Relaxed structures from a DFT study of interstitial H near the interface of SiO2 on Si0.5Ge0.5(001) strained to Si

They can include metastable forms and reference structures, such as a clean host or a free molecule. Learned potentials proposed many of the starting structures, and made any amorphous part.

A periodic cell (Ge44H7O69Si89, charge +1), relaxed in r2SCAN:
209
Lattice="10.8886 0 0 0 10.8886 0 0.5626 0.159 30.5215" pbc="T T T"
O 2.876 8.147 0.13
O 8.391 2.658 0.246
Si 4.402 4.136 0.613
Si 1.701 7.073 0.57
Si 3.948 9.31 0.606
Si 1.323 1.229 0.688
Si 7.294 1.532 0.745
Si 7.51 7.336 0.739
Si 9.146 9.091 0.725
Si 9.461 3.773 0.824
Si 2.806 5.382 1.854
Ge 0.147 8.221 1.944
Ge 5.632 8.216 1.923
Ge 5.73 2.789 2.028
Si 8.323 5.485 1.977
Si 2.825 10.87 1.979
Si 8.29 10.809 2.098
Ge 0.121 2.626 2.161
Ge 4.226 1.383 3.339
Ge 4.218 6.751 3.284
Si 1.543 4.074 3.385
Si 7.034 4.145 3.45
Ge 9.724 6.779 3.409
Si 1.509 9.54 3.4
Ge 9.635 1.251 3.536
Si 6.889 9.541 3.463
Si 2.887 8.16 4.718
Si 2.9 2.756 4.777
Si 8.338 2.755 4.832
Ge 0.18 5.387 4.838
Ge 5.564 5.413 4.805
Si 8.318 8.182 4.772
Ge 5.54 10.888 4.845
Ge 0.175 10.802 4.896
Ge 1.559 1.374 6.212
Ge 6.969 1.387 6.216
Si 4.207 4.074 6.226
Si 9.675 4.053 6.243
Ge 1.586 6.803 6.197
Ge 6.992 6.795 6.191
Si 4.157 9.508 6.189
Si 9.653 9.466 6.231
Ge 5.617 2.775 7.643
Si 2.879 5.412 7.633
Si 8.313 5.393 7.608
Ge 0.169 8.154 7.627
Ge 5.545 8.161 7.585
Si 2.834 10.826 7.613
Si 8.358 10.889 7.578
Ge 0.169 2.736 7.657
Si 7.149 9.351 8.839
Ge 4.143 1.396 8.964
Si 1.551 4.079 9.05
Ge 9.693 6.724 9.014
Si 1.506 9.522 9.046
Ge 9.648 1.349 9.073
Si 6.991 4.101 9.06
Ge 4.201 6.793 9.071
H 6.414 10.217 9.924
Si 8.361 8.106 10.402
Si 2.841 8.201 10.448
Si 2.874 2.757 10.456
Si 8.312 2.766 10.468
Ge 5.604 5.411 10.479
Ge 11.051 5.364 10.465
Ge 11.031 10.842 10.483
Ge 5.29 0.268 10.723
Si 9.594 9.489 11.817
Ge 1.554 1.362 11.868
Si 4.216 4.079 11.881
Si 9.663 4.069 11.899
Ge 1.533 6.782 11.86
Ge 7.001 6.812 11.872
Si 4.096 9.529 11.94
Ge 6.946 1.489 11.965
Ge 10.946 8.121 13.221
Ge 5.599 8.245 13.225
Si 8.211 10.798 13.19
Ge 11.064 2.731 13.284
Si 2.904 5.42 13.27
Si 8.337 5.422 13.303
Ge 5.544 2.846 13.438
Si 2.823 10.9 13.377
Ge 9.596 1.248 14.517
Ge 4.27 6.848 14.642
Si 1.43 9.437 14.591
Si 1.589 4.082 14.672
Si 6.911 9.548 14.7
Si 7.024 4.179 14.789
Ge 9.638 6.784 14.778
Ge 4.166 1.401 14.855
Si 10.921 10.728 15.891
Si 8.372 2.662 15.985
Si 2.802 8.169 15.979
Ge 11.124 5.389 16.111
Si 8.27 8.245 16.102
Si 3.02 3.005 16.242
Ge 5.817 5.732 16.159
Ge 5.609 10.891 16.204
O 1.077 0.91 16.559
Si 10.079 3.609 17.267
Si 7.308 1.173 17.445
Si 4.231 4.61 17.387
Si 1.827 6.587 17.411
Si 3.968 9.602 17.379
Si 9.434 9.763 17.404
Si 0.805 2.001 17.732
O 2.298 2.656 17.727
Ge 6.953 7.201 17.802
O 3.062 5.639 17.926
O 8.398 10.933 17.936
H 3.044 10.558 18.051
H 9.642 4.003 18.617
O 6.804 2.02 18.74
O 5.013 3.98 18.663
O 1.113 7.229 18.721
O 9.99 8.966 18.723
Si 5.339 8.566 18.913
O 11.221 1.176 19.038
Si 6.327 3.414 19.413
O 7.551 4.487 19.424
O 9.609 6.414 19.474
Si 10.644 7.675 19.471
Si 8.028 6.033 19.674
O 5.934 9.866 19.737
O 4.77 7.528 20.053
Si 10.945 1.23 20.633
O 5.87 3.117 20.913
O 9.355 1.178 20.992
O 11.059 8.138 20.959
O 0.699 2.611 21.136
Si 5.655 10.417 21.245
O 4.665 0.799 21.309
O 7.761 6.336 21.255
O 0.728 10.777 21.26
O 3.279 2.984 21.522
Si 4.578 7.672 21.665
Si 4.731 2.353 21.765
O 7.063 10.895 21.846
O 1.603 4.978 21.893
Si 10.958 9.444 21.913
O 3.051 7.278 22.009
Si 8.616 0.262 22.124
Si 1.794 3.358 22.055
O 4.955 9.201 22.066
O 9.379 9.723 22.163
O 5.536 6.669 22.483
Si 7.033 6.111 22.696
Si 2.342 6.074 22.827
O 7.017 4.55 23.146
O 5.225 2.534 23.298
O 0.815 9.164 23.308
O 8.753 0.993 23.549
O 1.511 2.829 23.552
O 3.488 5.241 23.611
O 1.355 6.683 23.943
O 7.722 6.969 23.882
Si 6.23 3.508 24.121
H 1.972 3.223 24.301
Si 0.685 8.053 24.472
O 10.037 7.742 24.766
Si 8.11 1.213 25.007
O 7.226 2.57 24.977
Si 3.936 5.122 25.149
O 5.368 4.389 25.173
Si 8.602 7.215 25.216
O 7.21 10.799 25.41
O 2.774 4.19 25.804
O 4.038 6.578 25.83
O 1.378 8.594 25.81
O 9.34 1.426 26.034
O 8.74 5.806 26.023
O 7.976 8.36 26.185
O 5.456 8.828 26.191
H 2.832 10.6 26.346
Si 6.901 9.551 26.407
O 0.786 2.671 26.655
Si 4.564 7.667 26.907
Si 2.167 9.435 26.94
Si 10.183 2.228 27.145
Si 2.062 3.553 27.105
O 9.393 3.607 27.497
Si 8.995 5.184 27.495
O 3.286 8.416 27.567
O 3.148 2.611 27.84
O 5.311 4.162 27.917
O 6.937 10.171 27.913
O 5.441 6.844 28.007
O 1.653 4.77 28.077
O 1.125 9.955 28.07
O 5.417 1.459 28.243
O 10.208 6.033 28.193
O 7.631 5.349 28.344
O 10.379 1.189 28.384
Si 4.599 2.825 28.511
Si 6.044 5.456 28.587
Si 6.185 0.232 28.979
Si 0.61 5.529 29.04
Si 11.038 10.76 29.073
O 9.921 9.737 29.674
O 1.43 6.722 29.767
H 7.768 7.265 29.833
O 5.12 10.215 29.806
O 7.271 0.907 29.965
O 4.449 3.121 30.103
O 10.944 4.468 30.119
H 2.447 2.276 30.195
O 5.763 5.391 30.195
O 0.948 0.313 30.409

A periodic cell (Ge44H7O69Si89, net moment 1 μB), relaxed in r2SCAN:
209
Lattice="10.8886 0 0 0 10.8886 0 0.5626 0.159 30.5215" pbc="T T T"
O 2.885 8.144 0.124
O 8.402 2.652 0.242
Si 4.411 4.135 0.622
Si 1.712 7.07 0.576
Si 3.961 9.304 0.608
Si 1.335 1.23 0.696
Si 7.305 1.525 0.747
Si 7.521 7.333 0.749
Si 9.157 9.087 0.735
Si 9.469 3.768 0.829
Si 2.816 5.382 1.862
Ge 0.16 8.217 1.95
Ge 5.64 8.212 1.931
Ge 5.739 2.777 2.026
Si 8.335 5.48 1.983
Si 2.845 10.869 1.975
Si 8.301 10.806 2.105
Ge 0.129 2.623 2.169
Ge 4.238 1.377 3.349
Ge 4.23 6.743 3.295
Si 1.553 4.072 3.394
Si 7.047 4.127 3.446
Ge 9.735 6.776 3.416
Si 1.537 9.536 3.395
Ge 9.648 1.244 3.547
Si 6.9 9.538 3.47
Si 2.903 8.159 4.728
Si 8.348 2.746 4.84
Si 2.909 2.752 4.788
Ge 0.19 5.385 4.848
Ge 5.578 5.39 4.799
Si 8.327 8.177 4.778
Ge 0.201 10.788 4.888
Ge 5.553 10.885 4.857
Ge 1.567 1.368 6.22
Ge 6.982 1.384 6.234
Si 4.216 4.07 6.236
Ge 1.595 6.807 6.207
Ge 6.992 6.779 6.179
Si 4.173 9.503 6.206
Si 9.672 9.47 6.223
Si 9.681 4.051 6.252
Si 2.89 5.416 7.643
Si 8.315 5.394 7.61
Ge 5.581 8.148 7.572
Ge 0.168 8.155 7.634
Si 2.849 10.832 7.625
Si 8.384 10.872 7.563
Ge 0.177 2.734 7.665
Ge 5.611 2.761 7.658
Si 7.199 9.33 8.803
Ge 4.132 1.405 8.996
Ge 9.687 6.728 9.023
Si 1.511 9.525 9.048
Ge 9.642 1.348 9.069
Si 1.552 4.087 9.058
Si 6.992 4.099 9.061
Ge 4.213 6.812 9.068
H 6.329 10.212 9.807
Si 8.361 8.116 10.386
Si 2.868 2.766 10.461
Si 8.301 2.757 10.473
Ge 5.604 5.418 10.478
Ge 11.045 5.364 10.462
Si 2.85 8.213 10.455
Ge 11.028 10.846 10.481
Ge 5.267 0.269 10.737
Si 9.584 9.494 11.813
Ge 1.548 1.368 11.871
Si 4.214 4.085 11.881
Si 9.65 4.071 11.896
Ge 1.531 6.789 11.852
Ge 7 6.831 11.866
Ge 6.914 1.489 11.959
Si 4.073 9.564 11.954
Ge 10.943 8.129 13.215
Ge 5.581 8.258 13.212
Si 8.198 10.809 13.179
Ge 11.049 2.735 13.281
Si 2.899 5.428 13.265
Si 8.324 5.428 13.295
Ge 5.545 2.854 13.436
Si 2.8 10.902 13.39
Ge 9.579 1.254 14.516
Ge 4.258 6.864 14.637
Si 1.405 9.448 14.602
Si 1.579 4.089 14.664
Si 6.9 9.554 14.69
Ge 4.154 1.412 14.847
Si 7.01 4.192 14.79
Ge 9.628 6.791 14.768
Si 10.896 10.735 15.897
Si 8.358 2.672 15.984
Si 2.788 8.18 15.979
Ge 11.114 5.398 16.103
Si 8.265 8.258 16.093
Si 3.014 3.016 16.236
Ge 5.805 5.748 16.156
Ge 5.597 10.9 16.196
O 1.064 0.908 16.566
Si 10.069 3.618 17.26
Si 7.292 1.182 17.442
Si 4.219 4.625 17.381
Si 1.816 6.595 17.404
Si 3.961 9.61 17.378
Si 9.414 9.777 17.409
Si 0.796 2.012 17.724
O 2.29 2.664 17.723
Ge 6.946 7.214 17.795
O 3.048 5.648 17.933
O 8.375 10.94 17.952
H 3.044 10.561 18.067
H 9.64 4.008 18.614
O 6.785 2.027 18.742
O 4.996 3.995 18.666
O 1.101 7.239 18.718
O 9.97 8.977 18.733
Si 5.338 8.574 18.907
O 11.22 1.196 19.043
Si 6.311 3.425 19.405
O 7.537 4.496 19.427
O 9.6 6.419 19.478
Si 10.631 7.682 19.463
Si 8.014 6.044 19.663
O 5.93 9.872 19.744
O 4.773 7.538 20.058
Si 10.936 1.239 20.63
O 5.856 3.129 20.911
O 9.346 1.181 20.991
O 11.051 8.14 20.957
O 0.683 2.615 21.158
Si 5.649 10.422 21.247
O 4.658 0.804 21.315
O 7.754 6.343 21.251
O 0.717 10.784 21.26
O 3.268 2.983 21.533
Si 4.58 7.679 21.665
Si 4.725 2.359 21.764
O 1.599 4.982 21.899
Si 10.95 9.447 21.906
O 7.054 10.904 21.857
O 3.054 7.281 22.013
Si 8.61 0.267 22.122
Si 1.784 3.362 22.065
O 4.95 9.209 22.075
O 9.37 9.726 22.163
O 5.535 6.68 22.494
Si 7.034 6.116 22.691
Si 2.344 6.078 22.827
O 7.016 4.555 23.145
O 5.223 2.539 23.297
O 0.809 9.169 23.302
O 8.757 0.998 23.547
O 1.504 2.844 23.567
O 3.488 5.243 23.612
O 1.359 6.69 23.945
O 7.732 6.968 23.879
Si 6.23 3.512 24.118
H 1.97 3.241 24.311
Si 0.689 8.062 24.47
O 10.043 7.747 24.772
Si 8.113 1.216 25.004
O 7.227 2.571 24.973
O 5.37 4.391 25.172
Si 3.938 5.123 25.15
Si 8.608 7.214 25.215
O 7.214 10.799 25.404
O 2.776 4.192 25.805
O 4.041 6.58 25.828
O 1.389 8.608 25.801
O 9.343 1.43 26.031
O 8.749 5.807 26.023
O 7.979 8.361 26.18
O 5.46 8.829 26.191
Si 6.905 9.553 26.405
H 2.844 10.604 26.355
O 0.793 2.668 26.658
Si 4.569 7.667 26.909
Si 2.174 9.44 26.942
Si 10.188 2.226 27.147
Si 2.069 3.55 27.108
O 9.399 3.607 27.491
Si 9.004 5.185 27.497
O 3.289 8.415 27.564
O 3.161 2.609 27.834
O 5.322 4.159 27.915
O 6.948 10.175 27.905
O 5.447 6.84 28.003
O 1.66 4.768 28.078
O 1.127 9.956 28.066
O 5.425 1.457 28.248
O 10.221 6.031 28.19
O 7.638 5.35 28.339
O 10.381 1.183 28.38
Si 4.608 2.824 28.516
Si 6.052 5.453 28.59
Si 6.197 0.229 28.984
Si 0.619 5.527 29.047
Si 11.043 10.758 29.079
O 9.931 9.734 29.678
O 1.441 6.718 29.767
H 7.78 7.264 29.84
O 5.136 10.2 29.799
O 7.29 0.901 29.958
O 4.452 3.127 30.102
O 10.948 4.46 30.113
H 2.452 2.278 30.199
O 5.77 5.389 30.194
O 0.961 0.318 30.402

A periodic cell (Ge44H7O69Si89, charge -1), relaxed in r2SCAN:
209
Lattice="10.8886 0 0 0 10.8886 0 0.5626 0.159 30.5215" pbc="T T T"
O 2.887 8.15 0.112
O 8.407 2.657 0.234
Si 4.416 4.138 0.635
Si 1.717 7.078 0.583
Si 3.965 9.305 0.613
Si 1.344 1.238 0.707
Si 9.162 9.092 0.746
Si 7.313 1.531 0.753
Si 9.471 3.77 0.839
Si 7.526 7.343 0.762
Si 2.819 5.387 1.868
Ge 5.64 8.217 1.94
Ge 5.746 2.777 2.033
Si 8.341 5.484 1.989
Ge 0.167 8.222 1.959
Si 2.858 10.873 1.977
Si 8.306 10.811 2.111
Ge 0.129 2.624 2.178
Ge 4.235 6.743 3.304
Ge 4.247 1.377 3.361
Si 1.559 4.072 3.4
Si 7.06 4.124 3.449
Ge 9.742 6.779 3.424
Si 1.556 9.537 3.398
Si 6.909 9.54 3.474
Ge 9.654 1.242 3.559
Si 2.912 8.161 4.733
Si 8.355 2.75 4.843
Si 2.913 2.752 4.793
Ge 5.587 5.386 4.8
Si 8.331 8.179 4.779
Ge 0.196 5.386 4.858
Ge 0.208 10.775 4.891
Ge 5.564 10.885 4.869
Ge 1.567 1.369 6.223
Ge 6.989 1.398 6.246
Si 4.216 4.073 6.241
Ge 1.6 6.815 6.218
Ge 6.993 6.785 6.183
Si 4.173 9.506 6.216
Si 9.665 9.471 6.231
Si 9.68 4.054 6.262
Si 2.895 5.419 7.646
Si 8.311 5.399 7.613
Ge 5.587 8.147 7.571
Ge 0.16 8.156 7.639
Si 2.851 10.836 7.626
Si 8.393 10.876 7.559
Ge 0.178 2.734 7.669
Ge 5.601 2.761 7.664
Si 7.257 9.29 8.757
Ge 4.131 1.4 9.006
Ge 9.678 6.729 9.028
Si 1.518 9.522 9.045
Ge 9.639 1.352 9.07
Si 1.562 4.083 9.062
Si 6.994 4.096 9.059
Ge 4.214 6.82 9.069
H 6.347 10.178 9.775
Si 8.363 8.116 10.384
Si 8.293 2.75 10.475
Si 2.871 2.761 10.463
Ge 5.607 5.421 10.477
Ge 11.042 5.354 10.455
Si 2.849 8.214 10.457
Ge 11.024 10.84 10.476
Ge 5.289 0.218 10.698
Ge 1.526 6.786 11.844
Si 9.575 9.495 11.816
Ge 1.543 1.368 11.869
Ge 6.891 1.478 11.947
Si 4.21 4.088 11.877
Si 9.64 4.067 11.893
Ge 6.999 6.84 11.868
Si 4.064 9.574 11.954
Ge 10.937 8.129 13.21
Ge 5.566 8.259 13.208
Si 8.187 10.807 13.172
Ge 11.036 2.732 13.275
Si 2.888 5.428 13.256
Si 8.318 5.424 13.287
Ge 5.537 2.845 13.422
Si 2.795 10.9 13.386
Ge 9.569 1.247 14.512
Ge 4.243 6.865 14.632
Si 1.399 9.45 14.597
Si 1.569 4.087 14.654
Si 6.891 9.552 14.683
Ge 4.144 1.413 14.841
Si 7 4.184 14.776
Ge 9.617 6.792 14.76
Si 10.882 10.726 15.891
Si 8.347 2.668 15.976
Si 2.777 8.18 15.975
Ge 11.106 5.398 16.095
Ge 5.8 5.747 16.14
Si 8.26 8.262 16.087
Si 3.006 3.02 16.226
Ge 5.588 10.9 16.191
O 1.051 0.898 16.569
Si 10.058 3.617 17.249
Si 7.282 1.181 17.437
Si 4.213 4.629 17.369
Si 1.808 6.594 17.396
Si 3.953 9.607 17.375
Si 9.402 9.779 17.407
Si 0.787 2.014 17.712
O 2.28 2.665 17.716
Ge 6.94 7.213 17.786
O 3.042 5.65 17.933
O 8.364 10.941 17.961
H 3.04 10.551 18.081
H 9.634 4.002 18.608
O 6.777 2.029 18.742
O 4.987 3.998 18.661
O 1.094 7.235 18.716
O 9.96 8.979 18.737
Si 5.335 8.57 18.899
O 11.22 1.211 19.047
Si 6.301 3.429 19.396
O 7.528 4.498 19.434
O 9.594 6.418 19.481
Si 10.624 7.681 19.456
Si 8.004 6.05 19.655
O 5.927 9.867 19.747
O 4.771 7.538 20.06
Si 10.93 1.24 20.628
O 5.844 3.132 20.906
O 9.339 1.179 20.989
O 11.047 8.137 20.954
O 0.67 2.611 21.18
Si 5.646 10.419 21.245
O 4.655 0.801 21.317
O 7.751 6.346 21.252
O 0.71 10.784 21.257
O 3.259 2.975 21.542
Si 4.58 7.679 21.664
Si 4.722 2.357 21.76
O 1.596 4.979 21.906
Si 10.944 9.443 21.898
O 7.048 10.902 21.863
O 3.053 7.28 22.016
Si 8.606 0.263 22.119
Si 1.778 3.359 22.076
O 4.947 9.208 22.079
O 9.365 9.723 22.162
O 5.533 6.681 22.499
Si 7.033 6.117 22.688
Si 2.344 6.077 22.829
O 7.015 4.555 23.144
O 5.224 2.537 23.293
O 0.806 9.168 23.295
O 8.76 0.995 23.545
O 1.504 2.849 23.582
O 3.487 5.241 23.615
O 1.358 6.69 23.947
O 7.73 6.965 23.882
Si 6.23 3.51 24.114
H 1.97 3.252 24.323
Si 0.689 8.064 24.466
O 10.043 7.749 24.768
Si 8.118 1.216 25.003
O 7.229 2.57 24.967
O 5.37 4.386 25.171
Si 3.941 5.124 25.152
Si 8.609 7.214 25.216
O 7.221 10.799 25.404
O 2.777 4.199 25.811
O 4.053 6.583 25.823
O 1.39 8.613 25.795
O 9.351 1.436 26.024
O 8.756 5.808 26.023
O 7.981 8.361 26.18
O 5.465 8.832 26.196
Si 6.911 9.556 26.411
H 2.851 10.601 26.353
O 0.799 2.672 26.663
Si 4.575 7.667 26.912
Si 2.175 9.44 26.942
Si 10.193 2.228 27.149
Si 2.075 3.554 27.118
O 9.401 3.608 27.487
Si 9.012 5.187 27.5
O 3.289 8.411 27.558
O 3.172 2.611 27.832
O 5.332 4.159 27.915
O 6.958 10.182 27.906
O 5.452 6.838 28.002
O 1.668 4.77 28.085
O 1.128 9.96 28.059
O 10.232 6.031 28.185
O 5.43 1.456 28.25
O 7.644 5.355 28.337
O 10.383 1.18 28.375
Si 4.618 2.825 28.523
Si 6.058 5.453 28.597
Si 6.205 0.23 28.992
Si 0.624 5.529 29.058
Si 11.051 10.76 29.084
O 9.942 9.737 29.682
O 1.446 6.724 29.768
O 5.146 10.194 29.795
H 7.786 7.271 29.851
O 7.299 0.907 29.957
O 4.461 3.132 30.104
O 10.946 4.46 30.113
H 2.458 2.291 30.212
O 5.776 5.389 30.196
O 0.981 0.328 30.392

A periodic cell (Ge44H7O69Si89, charge +1), relaxed in HSE06:
209
Lattice="10.8886 0 0 0 10.8886 0 0.5626 0.159 30.5215" pbc="T T T"
O 2.867 8.155 0.15
O 8.372 2.675 0.267
Si 4.393 4.156 0.616
Si 1.694 7.081 0.582
Si 3.934 9.319 0.625
Si 1.315 1.226 0.693
Si 9.135 9.107 0.732
Si 7.278 1.545 0.756
Si 9.444 3.785 0.843
Si 7.502 7.35 0.759
Si 2.802 5.399 1.865
Ge 0.129 8.23 1.946
Ge 5.621 8.227 1.937
Ge 5.711 2.803 2.035
Si 8.308 5.5 1.995
Si 2.801 10.87 1.997
Si 8.275 10.822 2.105
Ge 0.113 2.63 2.166
Ge 4.208 1.393 3.343
Ge 4.204 6.766 3.298
Si 1.537 4.084 3.387
Ge 9.714 6.793 3.42
Si 1.473 9.55 3.412
Ge 9.618 1.265 3.546
Si 7.012 4.166 3.458
Si 6.877 9.555 3.47
Si 2.851 8.17 4.711
Si 2.888 2.769 4.781
Si 8.324 2.78 4.828
Ge 0.171 5.395 4.842
Ge 5.551 5.436 4.823
Si 8.305 8.197 4.775
Ge 5.524 10.901 4.848
Ge 0.144 10.81 4.918
Ge 1.542 1.39 6.213
Ge 6.95 1.42 6.21
Si 4.191 4.089 6.23
Si 9.657 4.074 6.247
Ge 1.569 6.814 6.207
Ge 6.98 6.828 6.206
Si 4.107 9.526 6.166
Si 9.611 9.476 6.255
Ge 5.584 2.782 7.648
Si 2.872 5.422 7.64
Si 8.288 5.404 7.615
Ge 0.159 8.181 7.632
Ge 5.501 8.193 7.555
Si 2.83 10.858 7.614
Si 8.33 10.921 7.589
Ge 0.159 2.752 7.655
Si 6.729 9.769 8.824
Ge 4.164 1.375 9
Ge 9.714 6.707 9.004
Si 1.521 9.527 9.042
Ge 9.645 1.364 9.074
Si 1.564 4.068 9.05
Si 6.99 4.088 9.058
Ge 4.2 6.809 9.068
H 7.478 8.649 9.672
Si 2.891 2.745 10.451
Si 8.311 2.761 10.476
Ge 11.072 5.349 10.473
Ge 5.609 5.408 10.464
Si 2.851 8.207 10.453
Ge 5.515 10.939 10.484
Ge 11.046 10.851 10.465
Si 8.528 7.934 10.63
Ge 1.579 1.35 11.864
Ge 6.932 1.415 11.891
Si 4.229 4.068 11.871
Si 9.675 4.051 11.896
Ge 1.554 6.775 11.859
Si 9.65 9.525 11.868
Si 4.168 9.552 11.862
Ge 6.986 6.733 11.954
Ge 10.981 8.103 13.243
Ge 5.591 8.246 13.219
Si 8.213 10.801 13.195
Ge 11.082 2.714 13.273
Si 2.925 5.406 13.263
Si 8.361 5.363 13.339
Si 2.878 10.875 13.333
Ge 5.563 2.792 13.387
Ge 9.615 1.239 14.513
Ge 4.278 6.838 14.64
Si 1.481 9.438 14.582
Si 1.603 4.068 14.655
Si 6.922 9.531 14.691
Ge 4.179 1.384 14.835
Si 7.021 4.12 14.782
Ge 9.645 6.769 14.783
Si 10.942 10.711 15.874
Si 8.387 2.638 15.983
Si 2.819 8.154 15.986
Ge 11.144 5.374 16.094
Ge 5.832 5.709 16.138
Si 8.264 8.222 16.095
Si 3.024 2.987 16.223
Ge 5.625 10.879 16.192
O 1.078 0.882 16.58
Si 10.09 3.601 17.247
Si 7.33 1.151 17.438
Si 4.242 4.586 17.363
Si 1.842 6.564 17.408
Si 3.989 9.591 17.375
Si 9.446 9.736 17.374
Si 0.811 1.995 17.728
O 2.303 2.644 17.704
Ge 6.955 7.174 17.801
O 3.08 5.618 17.908
O 8.421 10.908 17.912
H 3.065 10.548 18.041
O 5.039 3.951 18.625
H 9.651 4.012 18.59
O 6.83 2.003 18.728
O 1.119 7.188 18.718
O 10.013 8.931 18.678
Si 5.347 8.554 18.915
O 11.221 1.207 19.05
Si 6.34 3.394 19.395
O 7.561 4.468 19.422
O 9.612 6.404 19.482
Si 10.654 7.656 19.456
Si 8.036 6.011 19.677
O 5.939 9.853 19.737
O 4.771 7.528 20.057
Si 10.944 1.244 20.642
O 5.862 3.104 20.889
O 11.066 8.149 20.932
O 9.358 1.189 21.007
O 0.696 2.616 21.161
Si 5.657 10.413 21.239
O 4.665 0.792 21.296
O 7.763 6.313 21.254
O 0.725 10.784 21.251
O 3.277 2.977 21.518
Si 4.729 2.345 21.749
Si 4.584 7.674 21.667
O 7.063 10.894 21.835
O 1.611 4.974 21.912
Si 10.955 9.448 21.89
O 3.061 7.273 22.012
Si 8.615 0.258 22.119
Si 1.801 3.356 22.068
O 4.953 9.204 22.063
O 9.375 9.72 22.131
O 5.552 6.688 22.486
Si 7.04 6.111 22.698
Si 2.345 6.081 22.835
O 6.998 4.555 23.154
O 5.226 2.528 23.276
O 0.799 9.168 23.289
O 8.748 0.96 23.556
O 1.532 2.824 23.564
O 3.486 5.255 23.627
O 1.351 6.701 23.937
O 7.745 6.961 23.878
Si 6.216 3.5 24.113
H 1.97 3.236 24.313
Si 0.683 8.071 24.463
O 10.042 7.758 24.784
Si 8.105 1.211 25.006
O 7.221 2.563 24.955
O 5.345 4.354 25.174
Si 3.931 5.119 25.161
Si 8.606 7.226 25.22
O 7.204 10.809 25.434
O 2.753 4.213 25.817
O 4.06 6.571 25.839
O 1.388 8.629 25.784
O 9.335 1.446 26.025
O 8.747 5.825 26.035
O 7.966 8.372 26.177
O 5.452 8.831 26.209
Si 6.892 9.559 26.421
H 2.838 10.618 26.375
O 0.781 2.678 26.665
Si 4.56 7.668 26.916
Si 2.163 9.445 26.938
Si 10.176 2.237 27.142
Si 2.052 3.562 27.115
O 9.389 3.617 27.495
Si 8.995 5.193 27.501
O 3.272 8.411 27.557
O 3.149 2.628 27.84
O 5.321 4.165 27.928
O 6.916 10.177 27.927
O 5.431 6.847 28.021
O 1.638 4.763 28.1
O 1.107 9.95 28.063
O 10.207 6.035 28.205
O 5.402 1.469 28.27
O 7.629 5.364 28.344
O 10.368 1.185 28.369
Si 4.593 2.84 28.521
Si 6.045 5.464 28.595
Si 6.173 0.241 28.998
Si 0.601 5.532 29.058
Si 11.029 10.763 29.065
O 9.916 9.749 29.683
O 1.429 6.717 29.784
O 5.112 10.23 29.834
H 7.764 7.265 29.856
O 7.259 0.917 29.979
O 4.424 3.154 30.105
O 10.924 4.489 30.143
H 2.472 2.269 30.219
O 5.766 5.399 30.2
O 0.946 0.326 30.39
